Relaxed structures from a DFT study of a Si vacancy near the interface of SiO2 on the polar faces of 4H-SiC

They can include metastable forms and reference structures, such as a clean host or a free molecule. Learned potentials proposed many of the starting structures, and made any amorphous part.

A periodic cell (C91H8O63Si119, charge +2), relaxed in r2SCAN:
281
Lattice="11.0972 0 0 -0.4268 11.089 0 -0.8096 0.6209 25.9901" pbc="T T T"
C 4.045 4.61 0.504
C 4.923 1.611 0.65
C 3.157 7.61 0.644
C 7.958 1.013 0.748
C 0.964 5.272 0.732
C 6.144 6.837 0.709
C 8.266 8.995 0.716
C 10.842 0.067 0.796
C 1.875 2.345 0.77
C 10.008 3.012 0.798
C 7.022 3.86 0.772
C 9.175 6.033 0.813
C 0.176 8.259 0.826
C 5.309 9.797 0.806
C 2.314 10.536 0.776
Si 3.616 2.872 1.226
Si 2.745 5.833 1.163
Si 6.586 2.146 1.34
Si 5.722 5.099 1.28
Si 7.842 7.287 1.337
Si 4.868 8.066 1.33
Si 7.042 10.299 1.286
Si 1.452 0.625 1.395
Si 0.599 3.547 1.375
Si 8.728 4.279 1.375
Si -0.238 6.554 1.43
Si 1.884 8.804 1.358
Si 9.967 9.452 1.387
Si 4.032 11.023 1.364
Si 9.629 1.328 1.508
C 2.738 5.829 3.127
C 6.589 2.124 3.235
C 3.607 2.873 3.165
C 5.71 5.082 3.189
C 7.852 7.275 3.245
C 4.867 8.059 3.223
C 7.059 10.29 3.234
C 1.454 0.633 3.291
C 0.617 3.583 3.26
C 8.726 4.317 3.255
C -0.231 6.531 3.305
C 1.877 8.802 3.273
C 9.983 9.448 3.313
C 4.036 11.018 3.251
C 9.605 1.345 3.358
Si 5.298 3.358 3.834
Si 2.336 4.11 3.813
Si 7.416 5.541 3.831
Si 4.439 6.325 3.813
Si 1.49 7.058 3.842
Si 6.581 8.554 3.827
Si 6.178 0.406 3.865
Si 3.18 1.155 3.856
Si 0.212 1.882 3.921
Si 8.291 2.594 3.881
Si 10.435 4.797 3.871
Si 9.552 7.723 3.879
Si 3.593 9.297 3.868
Si 0.563 10.009 3.926
Si 8.77 10.706 3.946
C 5.31 3.36 5.739
C 2.342 4.129 5.73
C 7.436 5.552 5.723
C 4.444 6.344 5.721
C 1.453 7.091 5.738
C 6.618 8.559 5.724
C 6.215 0.388 5.759
C 3.184 1.15 5.762
C 0.21 1.912 5.8
C 8.3 2.59 5.765
C 10.423 4.827 5.751
C 3.567 9.308 5.763
C 0.397 10.021 5.89
C 8.925 10.631 5.893
Si -0.208 6.514 6.347
Si 7.822 7.267 6.325
Si 1.481 0.712 6.436
Si 9.615 1.421 6.417
Si 6.585 2.121 6.386
Si 3.61 2.889 6.392
Si 0.652 3.637 6.387
Si 8.72 4.326 6.375
Si 5.709 5.094 6.36
Si 2.756 5.845 6.385
Si 4.866 8.065 6.374
Si 1.854 8.811 6.425
Si 7.072 10.255 6.43
Si 4.054 11.016 6.401
C 10.122 9.968 6.571
C 10.033 9.61 8.039
C 8.731 4.37 8.238
C 5.732 5.128 8.233
C -0.238 6.628 8.197
C 7.905 7.359 8.178
C 1.493 0.704 8.3
C 9.581 1.421 8.265
C 6.584 2.141 8.259
C 3.62 2.905 8.284
C 0.645 3.654 8.255
C 2.759 5.864 8.27
C 4.895 8.082 8.255
C 1.923 8.819 8.281
C 7.014 10.302 8.289
C 4.044 11.038 8.287
Si 6.992 3.872 8.844
Si 9.163 6.125 8.817
Si 0.209 8.351 8.838
Si 8.314 9.091 8.839
Si -0.216 0.253 8.911
Si 7.873 0.944 8.93
Si 1.923 2.439 8.943
Si 10.042 3.139 8.866
Si 4.038 4.628 8.925
Si 1.059 5.372 8.905
Si 6.169 6.85 8.873
Si 3.199 7.582 8.924
Si 5.311 9.801 8.932
Si 2.348 10.549 8.928
Si 4.888 1.671 8.953
C 10.056 3.118 10.713
C 6.987 3.869 10.685
C 9.165 6.138 10.652
C 0.184 8.334 10.732
C 8.323 9.072 10.738
C 7.883 0.947 10.823
C 1.912 2.44 10.833
C 4.042 4.635 10.821
C 1.05 5.376 10.803
C 6.18 6.856 10.762
C 3.199 7.591 10.815
C 5.318 9.805 10.821
C 2.336 10.55 10.8
C -0.662 11.292 10.78
C 4.884 1.673 10.87
Si 8.733 4.376 11.109
Si 1.484 0.701 11.415
Si 5.778 5.117 11.393
Si -0.259 6.593 11.382
Si 7.895 7.326 11.372
Si 1.897 8.825 11.409
Si 10.02 9.566 11.388
Si 7.032 10.3 11.432
Si 9.587 1.451 11.463
Si 6.609 2.187 11.465
Si 3.608 2.927 11.516
Si 0.606 3.651 11.468
Si 2.768 5.87 11.461
Si 4.909 8.083 11.468
Si 4.031 11.021 11.492
C 8.742 4.365 12.828
C 10.021 9.583 13.248
C 1.479 0.702 13.261
C 5.82 5.106 13.266
C -0.282 6.565 13.277
C 7.907 7.301 13.262
C 1.875 8.818 13.278
C 7.03 10.299 13.314
C 9.59 1.475 13.428
C 6.626 2.2 13.386
C 0.568 3.654 13.408
C 2.784 5.882 13.358
C 4.924 8.075 13.398
C 4.024 11 13.402
C 3.588 2.945 13.466
Si 7.64 5.468 13.8
Si 9.6 7.842 13.841
Si 8.36 2.907 13.892
Si 10.2 4.824 13.854
Si 4.558 6.321 13.931
Si 1.421 7.097 13.896
Si 0.621 10.069 13.885
Si 8.734 10.798 13.932
Si 6.175 0.447 13.971
Si 3.168 1.168 13.972
Si 0.231 1.899 14.001
Si 5.354 3.437 13.973
Si 6.668 8.549 13.961
Si 3.557 9.233 14.035
Si 2.249 4.22 14.055
C 8.725 4.444 15.152
H 1.248 7.17 15.341
O 9.543 7.969 15.467
O 0.668 10.235 15.526
O 6.066 0.449 15.581
O 2.957 1.042 15.596
O 5.523 3.651 15.597
O 4.796 6.184 15.553
O 6.996 8.579 15.586
O 3.318 8.947 15.641
O 8.741 10.535 15.558
O 0.435 1.682 15.654
O 1.984 4.501 15.662
Si 8.492 9.024 16.137
Si 1.53 0.563 16.234
H 8.706 4.488 16.238
Si 5.187 4.936 16.534
H 10.404 1.774 17.132
Si 2.392 5.146 17.109
O 2.434 6.762 17.085
Si 3.074 8.257 17.115
Si 6.225 0.752 17.153
O 7.447 1.793 17.317
O 3.875 4.581 17.403
O 6.276 5.305 17.658
O 8.763 8.963 17.699
O 1.643 0.429 17.83
O 4.882 1.445 17.753
O 4.539 8.191 17.777
O 6.095 10.402 17.849
O 10.006 1.519 17.974
O 2.082 9.123 18.055
O 1.497 4.587 18.333
Si 8.599 2.16 18.395
O 8.727 3.782 18.509
Si 5.584 9.07 18.629
O 8.959 6.486 18.695
Si 8.394 7.989 18.937
Si 1.475 10.336 18.944
O 6.781 8.064 19.031
Si 4.559 2.22 19.148
O 2.996 2.609 19.277
Si 5.887 5.048 19.258
O 5.498 3.488 19.394
Si 8.707 5.083 19.481
Si 1.881 3.703 19.656
H 4.831 5.936 19.733
O 0.065 10.026 19.658
O 8.144 1.469 19.79
O 4.864 9.568 19.973
O 7.233 5.238 20.136
O 0.527 2.995 20.201
O 2.51 10.675 20.165
O 4.971 1.176 20.306
O 9.044 8.595 20.273
O 9.801 4.868 20.645
Si 4.062 10.771 20.666
Si 10.085 9.7 20.817
O 2.43 4.655 20.882
Si 8.664 1.173 21.285
Si -0.52 3.601 21.294
O 9.246 10.991 21.32
O 9.521 2.477 21.749
O 1.052 6.709 21.762
O -0.247 9.031 22.086
O 7.354 0.93 22.235
Si 1.642 5.251 22.171
O 4.517 10.66 22.223
O 0.401 4.225 22.503
Si 0.182 7.641 22.755
Si 5.621 11.507 23.066
O 9.961 6.784 23.21
O 2.52 5.512 23.514
O 5.218 1.542 23.858
O 8.826 4.437 24.124
O 1.116 7.919 24.067
O 4.093 3.679 24.229
O 9.777 2 24.348
O 5.078 5.961 24.328
O 3.921 8.151 24.289
O 6.674 8.214 24.3
O 6.152 10.627 24.312
O 2.602 1.569 24.384
O 2.405 10.105 24.36
O 8.706 10.339 24.357
O -0.005 11.19 24.364
Si 9.591 5.857 24.466
Si 3.665 5.158 24.596
Si 4.063 2.183 24.747
Si 5.311 7.486 24.821
Si 2.427 8.544 24.77
Si 7.304 9.646 24.836
Si 1.497 11.297 24.913
Si 9.628 11.587 24.901
Si 8.798 3.09 25.051
O 7.45 2.102 25.344
O -0.099 5.635 25.297
O 8.56 6.752 25.363
H 0.981 2.96 25.664
H 6.24 4.467 25.667
H -0.65 8.838 25.719
H 4.49 10.441 25.701

A periodic cell (C91H8O63Si119, charge +2), relaxed in r2SCAN:
281
Lattice="11.0972 0 0 -0.4268 11.089 0 -0.8096 0.6209 25.9901" pbc="T T T"
C 4.042 4.647 0.51
C 4.909 1.647 0.645
C 3.145 7.642 0.642
C 7.937 1.058 0.735
C 0.951 5.318 0.744
C 6.146 6.881 0.719
C 8.253 9.047 0.715
C 10.827 0.127 0.781
C 1.861 2.385 0.783
C 9.992 3.063 0.8
C 7.015 3.907 0.772
C 9.169 6.087 0.822
C 0.152 8.314 0.844
C 5.28 9.831 0.789
C 2.293 10.573 0.769
Si 3.607 2.909 1.228
Si 2.738 5.865 1.168
Si 7.01 10.342 1.249
Si 6.569 2.194 1.331
Si 5.72 5.145 1.288
Si 4.857 8.099 1.33
Si 1.436 0.66 1.397
Si 0.585 3.592 1.385
Si 8.718 4.336 1.38
Si 7.844 7.34 1.363
Si 1.873 8.836 1.354
Si 9.945 9.528 1.388
Si 4.009 11.06 1.354
Si 9.607 1.377 1.49
Si -0.247 6.604 1.452
C 2.74 5.85 3.132
C 6.569 2.173 3.224
C 3.598 2.903 3.167
C 5.72 5.129 3.198
C 4.861 8.088 3.224
C 6.993 10.335 3.2
C 4.005 11.049 3.239
C 1.436 0.654 3.303
C 0.599 3.62 3.272
C 8.719 4.382 3.259
C -0.238 6.6 3.32
C 7.884 7.349 3.272
C 1.873 8.819 3.261
C 9.947 9.568 3.312
C 9.57 1.416 3.351
Si 6.129 0.461 3.841
Si 5.288 3.405 3.835
Si 2.328 4.132 3.818
Si 4.439 6.352 3.82
Si 6.576 8.585 3.828
Si 3.158 1.183 3.859
Si 0.192 1.907 3.916
Si 8.262 2.67 3.87
Si 10.428 4.861 3.887
Si 7.43 5.619 3.854
Si 1.496 7.073 3.855
Si 9.596 7.857 3.935
Si 3.586 9.322 3.861
Si 0.562 10.006 3.925
Si 8.661 10.799 3.881
C 6.143 0.453 5.733
C 5.295 3.399 5.74
C 2.332 4.118 5.733
C 7.469 5.646 5.747
C 4.464 6.358 5.727
C 6.621 8.609 5.727
C 3.137 1.147 5.763
C 0.162 1.869 5.79
C 8.261 2.658 5.752
C 10.432 4.869 5.769
C 1.511 7.059 5.753
C 3.59 9.316 5.759
C 9.69 8.013 5.882
C 0.423 9.918 5.886
Si 1.432 0.632 6.439
Si 9.534 1.464 6.372
Si 6.555 2.166 6.382
Si 3.594 2.885 6.393
Si 0.634 3.632 6.387
Si 8.723 4.388 6.379
Si 5.738 5.132 6.366
Si 2.781 5.829 6.39
Si -0.167 6.568 6.4
Si 7.902 7.383 6.395
Si 4.886 8.077 6.377
Si 1.925 8.752 6.419
Si 6.966 10.33 6.364
Si 4.014 11.031 6.398
C 10.335 9.227 6.562
C 10.063 9.488 8.033
C 9.574 1.348 8.216
C 8.739 4.344 8.243
C 5.738 5.109 8.242
C 7.873 7.316 8.24
C 7.062 10.289 8.234
C 1.5 0.663 8.295
C 6.585 2.125 8.254
C 3.62 2.878 8.284
C 0.652 3.613 8.252
C 2.773 5.832 8.281
C -0.193 6.559 8.252
C 4.906 8.062 8.258
C 1.933 8.783 8.283
C 4.052 11.018 8.282
Si 10.051 3.097 8.842
Si 6.997 3.854 8.847
Si 9.175 6.095 8.837
Si 8.332 9.023 8.839
Si -0.633 11.235 8.847
Si 7.875 0.919 8.916
Si 1.924 2.396 8.936
Si 4.048 4.599 8.929
Si 1.075 5.324 8.927
Si 6.174 6.822 8.899
Si 3.216 7.549 8.932
Si 0.251 8.253 8.899
Si 5.325 9.777 8.912
Si 2.356 10.514 8.927
Si 4.89 1.65 8.951
C 10.06 3.073 10.695
C 6.994 3.84 10.688
C 9.176 6.104 10.671
C 8.33 9.043 10.739
C -0.659 11.243 10.742
C 7.888 0.915 10.808
C 1.919 2.398 10.827
C 4.051 4.6 10.826
C 1.065 5.329 10.822
C 6.18 6.823 10.782
C 3.21 7.557 10.823
C 0.203 8.289 10.769
C 5.334 9.776 10.807
C 2.347 10.513 10.798
C 4.892 1.643 10.867
Si 8.742 4.338 11.106
Si 1.483 0.66 11.4
Si 9.599 1.404 11.441
Si 5.784 5.084 11.403
Si -0.247 6.545 11.404
Si 7.9 7.293 11.38
Si 1.915 8.791 11.424
Si 10.027 9.532 11.389
Si 7.043 10.27 11.428
Si 6.617 2.156 11.461
Si 3.613 2.892 11.514
Si 0.615 3.606 11.466
Si 2.78 5.832 11.472
Si 4.92 8.052 11.473
Si 4.042 10.99 11.485
C 8.758 4.325 12.825
C 1.484 0.664 13.25
C 10.029 9.548 13.248
C 5.83 5.071 13.273
C -0.271 6.526 13.295
C 7.917 7.266 13.27
C 1.888 8.785 13.289
C 7.038 10.267 13.31
C 9.6 1.437 13.411
C 6.634 2.166 13.382
C 0.577 3.613 13.407
C 2.796 5.849 13.368
C 4.933 8.047 13.404
C 4.034 10.967 13.396
C 3.595 2.91 13.465
Si 7.652 5.429 13.8
Si 9.609 7.808 13.849
Si 8.371 2.867 13.885
Si 10.21 4.782 13.859
Si 4.569 6.29 13.936
Si 1.433 7.063 13.907
Si 0.628 10.035 13.885
Si 8.743 10.765 13.926
Si 6.183 0.416 13.969
Si 3.174 1.133 13.961
Si 0.238 1.86 13.993
Si 5.362 3.402 13.974
Si 6.677 8.518 13.964
Si 3.568 9.204 14.042
Si 2.257 4.184 14.058
C 8.735 4.399 15.15
H 1.261 7.143 15.352
O 9.551 7.946 15.474
O 0.674 10.203 15.526
O 6.07 0.424 15.579
O 2.963 1.007 15.586
O 0.439 1.648 15.646
O 5.529 3.617 15.599
O 4.809 6.155 15.558
O 7.004 8.559 15.59
O 3.33 8.925 15.65
O 8.749 10.513 15.553
O 1.988 4.47 15.665
Si 8.5 9.005 16.138
Si 1.537 0.533 16.228
H 8.713 4.44 16.236
Si 5.196 4.904 16.534
H 10.408 1.755 17.13
Si 2.401 5.119 17.11
O 2.45 6.734 17.087
Si 3.079 8.234 17.123
Si 6.226 0.737 17.151
O 7.453 1.776 17.31
O 3.882 4.548 17.402
O 4.886 1.44 17.747
O 6.283 5.278 17.658
O 8.77 8.956 17.701
O 4.54 8.176 17.793
O 1.23 11.499 17.824
O 6.088 10.391 17.856
O 10.01 1.508 17.975
O 2.076 9.095 18.056
O 1.505 4.568 18.337
Si 8.601 2.151 18.388
O 8.731 3.774 18.499
Si 5.589 9.056 18.639
O 8.966 6.477 18.69
Si 8.403 7.98 18.937
Si 1.48 10.318 18.942
O 6.79 8.052 19.032
Si 4.565 2.206 19.149
O 3.004 2.598 19.293
Si 5.895 5.03 19.258
O 5.507 3.472 19.403
Si 8.714 5.073 19.473
Si 1.887 3.693 19.666
H 4.838 5.92 19.729
O 0.064 10.029 19.653
O 8.139 1.469 19.785
O 4.878 9.547 19.991
O 7.242 5.227 20.134
O 0.536 2.982 20.212
O 2.518 10.652 20.16
O 4.979 1.155 20.298
O 9.055 8.584 20.273
O 9.81 4.86 20.635
Si 4.068 10.755 20.668
Si 10.085 9.703 20.812
O 2.427 4.657 20.888
Si 8.657 1.174 21.28
Si -0.516 3.596 21.296
O 9.232 10.986 21.31
O 9.52 2.473 21.745
O 1.046 6.715 21.763
O -0.238 9.049 22.083
O 7.345 0.94 22.23
Si 1.636 5.257 22.174
O 4.514 10.661 22.23
O 0.397 4.229 22.505
Si 0.186 7.658 22.754
Si 5.609 11.527 23.064
O 9.957 6.817 23.212
O 2.513 5.523 23.518
O 5.197 1.565 23.841
O 8.804 4.494 24.13
O 1.121 7.935 24.063
O 4.113 3.717 24.237
O 9.756 2.056 24.34
O 5.068 6.007 24.331
O 3.921 8.201 24.297
O 6.669 8.257 24.298
O 6.143 10.67 24.326
O 2.59 1.61 24.381
O 2.378 10.138 24.355
O 8.695 10.389 24.355
O -0.022 11.247 24.35
Si 9.58 5.907 24.477
Si 3.664 5.191 24.601
Si 4.055 2.216 24.741
Si 5.308 7.53 24.829
Si 2.419 8.578 24.77
Si 7.299 9.686 24.837
Si 1.479 11.338 24.906
Si 9.614 11.644 24.89
Si 8.779 3.144 25.049
O 7.43 2.156 25.334
O -0.113 5.672 25.309
O 8.559 6.814 25.372
H 0.963 2.996 25.677
H 6.235 4.522 25.667
H -0.695 8.9 25.737
H 4.445 10.463 25.685

A periodic cell (C91H8O63Si119), relaxed in r2SCAN:
281
Lattice="11.0972 0 0 -0.4268 11.089 0 -0.8096 0.6209 25.9901" pbc="T T T"
C 4.051 4.628 0.5
C 4.922 1.627 0.643
C 3.158 7.618 0.62
C 7.951 1.033 0.727
C 0.962 5.293 0.716
C 6.143 6.856 0.687
C 8.268 9.02 0.691
C 10.841 0.103 0.755
C 1.876 2.375 0.754
C 10.004 3.044 0.776
C 7.023 3.882 0.771
C 9.173 6.06 0.802
C 0.173 8.283 0.792
C 5.29 9.808 0.77
C 2.307 10.553 0.752
Si 3.616 2.891 1.229
Si 2.743 5.846 1.164
Si 6.587 2.167 1.343
Si 5.728 5.123 1.286
Si 7.838 7.313 1.335
Si 4.864 8.077 1.324
Si 1.883 8.812 1.337
Si 7.02 10.311 1.256
Si 1.449 0.653 1.375
Si 0.595 3.572 1.377
Si 8.729 4.31 1.382
Si -0.234 6.578 1.421
Si 9.975 9.492 1.37
Si 4.022 11.035 1.356
Si 9.625 1.356 1.486
C 2.739 5.837 3.121
C 6.587 2.142 3.231
C 3.611 2.891 3.159
C 5.718 5.103 3.188
C 7.852 7.311 3.209
C 4.861 8.064 3.208
C 1.891 8.799 3.227
C 7.018 10.298 3.171
C 4.023 11.029 3.236
C 1.457 0.663 3.256
C 9.597 1.378 3.32
C 0.609 3.604 3.258
C 8.728 4.349 3.257
C -0.227 6.566 3.271
C 9.991 9.511 3.263
Si 5.302 3.379 3.836
Si 2.332 4.12 3.816
Si 7.429 5.588 3.845
Si 4.438 6.333 3.816
Si 1.485 7.069 3.845
Si 6.576 8.562 3.82
Si 6.162 0.418 3.853
Si 3.174 1.171 3.854
Si 0.202 1.889 3.916
Si 8.294 2.62 3.885
Si 10.436 4.845 3.885
Si 9.555 7.791 3.878
Si 3.591 9.3 3.861
Si 0.602 10.02 3.898
Si 8.709 10.732 3.894
C 6.15 0.412 5.749
C 5.31 3.373 5.74
C 2.34 4.124 5.732
C 7.424 5.574 5.739
C 4.445 6.333 5.725
C 1.49 7.073 5.746
C 9.512 7.643 5.695
C 6.567 8.552 5.723
C 8.591 10.838 5.724
C 3.187 1.182 5.76
C 0.201 1.901 5.794
C 8.298 2.622 5.768
C 10.441 4.852 5.767
C 3.609 9.297 5.759
C 0.789 10.084 5.755
Si 1.478 0.677 6.426
Si 9.597 1.369 6.399
Si 6.585 2.129 6.375
Si 3.613 2.897 6.388
Si 0.641 3.631 6.383
Si 8.728 4.363 6.37
Si 5.719 5.103 6.36
Si 2.757 5.842 6.381
Si -0.218 6.609 6.376
Si 7.852 7.33 6.359
Si 4.876 8.053 6.37
Si 1.9 8.787 6.411
Si 7 10.254 6.398
Si 4.023 11.021 6.391
C 8.735 4.364 8.249
C 5.73 5.115 8.245
C -0.207 6.59 8.249
C 7.864 7.335 8.234
C 1.496 0.69 8.309
C 9.584 1.399 8.266
C 6.587 2.129 8.26
C 3.621 2.893 8.289
C 0.649 3.636 8.263
C 2.764 5.845 8.283
C 4.891 8.064 8.268
C 1.928 8.797 8.295
C 7.012 10.282 8.286
C 4.038 11.024 8.29
C 10.046 9.559 8.464
Si 6.997 3.862 8.84
Si 9.168 6.124 8.827
Si 7.88 0.921 8.916
Si 4.888 1.656 8.942
Si 1.921 2.417 8.936
Si 10.044 3.117 8.855
Si 4.04 4.614 8.923
Si 1.058 5.353 8.915
Si 6.169 6.835 8.892
Si 3.2 7.566 8.927
Si 0.225 8.301 8.894
Si 8.299 9.052 8.873
Si 5.31 9.785 8.926
Si 2.339 10.53 8.925
Si -0.642 11.297 8.912
C 10.056 3.106 10.718
C 6.99 3.855 10.693
C 9.168 6.127 10.678
C 7.884 0.93 10.829
C 1.916 2.422 10.841
C 4.044 4.617 10.833
C 1.058 5.35 10.827
C 6.173 6.836 10.79
C 3.202 7.572 10.833
C 0.206 8.3 10.806
C 8.305 9.054 10.797
C 5.314 9.789 10.831
C 2.333 10.532 10.814
C -0.657 11.294 10.82
C 4.886 1.657 10.874
Si 8.737 4.363 11.112
Si 1.484 0.688 11.424
Si 5.777 5.1 11.4
Si -0.252 6.566 11.406
Si 7.889 7.306 11.392
Si 1.908 8.806 11.431
Si 10.023 9.554 11.397
Si 7.026 10.288 11.443
Si 9.591 1.439 11.464
Si 6.611 2.171 11.458
Si 3.609 2.91 11.511
Si 0.609 3.631 11.467
Si 2.77 5.85 11.467
Si 4.909 8.066 11.474
Si 4.029 11.005 11.489
C 8.744 4.348 12.837
C 1.484 0.686 13.281
C 5.821 5.088 13.282
C -0.28 6.542 13.31
C 7.907 7.281 13.291
C 1.884 8.803 13.306
C 10.022 9.568 13.273
C 7.027 10.287 13.334
C 9.588 1.462 13.444
C 6.625 2.184 13.394
C 0.569 3.634 13.422
C 2.788 5.865 13.374
C 4.925 8.061 13.418
C 4.025 10.987 13.411
C 3.589 2.928 13.475
Si 7.641 5.448 13.811
Si 8.36 2.889 13.896
Si 10.2 4.802 13.866
Si 4.559 6.306 13.938
Si 1.425 7.08 13.91
Si 9.602 7.826 13.859
Si 0.622 10.053 13.899
Si 8.736 10.785 13.941
Si 6.175 0.434 13.974
Si 3.171 1.155 13.977
Si 0.231 1.883 14.007
Si 5.354 3.42 13.976
Si 6.668 8.535 13.974
Si 3.562 9.223 14.046
Si 2.252 4.202 14.057
C 8.723 4.419 15.163
H 1.262 7.153 15.357
O 9.543 7.957 15.491
O 0.675 10.22 15.547
O 6.06 0.435 15.59
O 2.965 1.033 15.61
O 5.516 3.63 15.61
O 4.794 6.169 15.569
O 6.993 8.572 15.608
O 8.738 10.529 15.574
O 0.435 1.669 15.669
O 1.997 4.484 15.674
O 3.33 8.947 15.664
Si 8.491 9.018 16.144
Si 1.537 0.553 16.236
H 8.702 4.462 16.249
Si 5.189 4.919 16.536
H 10.402 1.753 17.107
Si 2.401 5.135 17.112
O 2.443 6.751 17.108
Si 3.08 8.248 17.123
Si 6.222 0.75 17.153
O 7.448 1.788 17.316
O 3.883 4.572 17.424
O 6.279 5.287 17.666
O 8.758 8.967 17.711
O 4.885 1.456 17.754
O 4.543 8.179 17.795
O 1.228 11.511 17.837
O 6.083 10.407 17.872
O 10.012 1.526 17.964
O 2.09 9.109 18.073
O 1.5 4.58 18.337
Si 8.602 2.155 18.388
O 8.724 3.778 18.516
Si 5.58 9.068 18.642
O 8.953 6.485 18.697
Si 8.393 7.99 18.943
Si 1.478 10.329 18.949
O 6.781 8.066 19.049
Si 4.559 2.216 19.153
O 2.996 2.603 19.287
Si 5.888 5.041 19.262
O 5.495 3.484 19.418
Si 8.707 5.08 19.483
Si 1.883 3.702 19.661
H 4.837 5.934 19.739
O 0.061 10.022 19.652
O 8.147 1.457 19.778
O 4.853 9.555 19.986
O 7.235 5.234 20.142
O 0.529 2.992 20.201
O 2.505 10.67 20.176
O 4.971 1.163 20.3
O 9.047 8.589 20.28
O 9.809 4.871 20.639
Si 4.058 10.765 20.678
Si 10.088 9.698 20.819
O 2.432 4.654 20.883
Si 8.66 1.171 21.279
Si -0.517 3.603 21.294
O 9.246 10.991 21.308
O 9.516 2.48 21.725
O 1.045 6.703 21.749
O -0.235 9.032 22.078
O 7.344 0.935 22.213
Si 1.646 5.253 22.176
O 4.516 10.665 22.229
O 0.406 4.221 22.498
Si 0.185 7.639 22.754
Si 5.618 11.524 23.071
O 9.956 6.793 23.193
O 2.523 5.519 23.509
O 5.213 1.57 23.833
O 1.128 7.913 24.048
O 8.826 4.454 24.09
O 4.091 3.696 24.218
O 9.758 2.026 24.312
O 5.073 5.982 24.305
O 3.923 8.173 24.259
O 6.666 8.242 24.271
O 2.378 10.11 24.329
O 8.703 10.369 24.323
O 6.156 10.652 24.306
O -0.009 11.232 24.326
O 2.613 1.577 24.362
Si 9.583 5.872 24.462
Si 3.67 5.173 24.605
Si 4.064 2.201 24.749
Si 5.309 7.507 24.811
Si 2.43 8.555 24.762
Si 7.31 9.664 24.829
Si 1.49 11.313 24.899
Si 9.624 11.619 24.88
Si 8.79 3.117 25.038
O 7.437 2.138 25.319
O -0.101 5.656 25.276
O 8.54 6.758 25.343
H 0.985 3.007 25.649
H 6.246 4.489 25.667
H -0.659 8.863 25.687
H 4.441 10.439 25.668
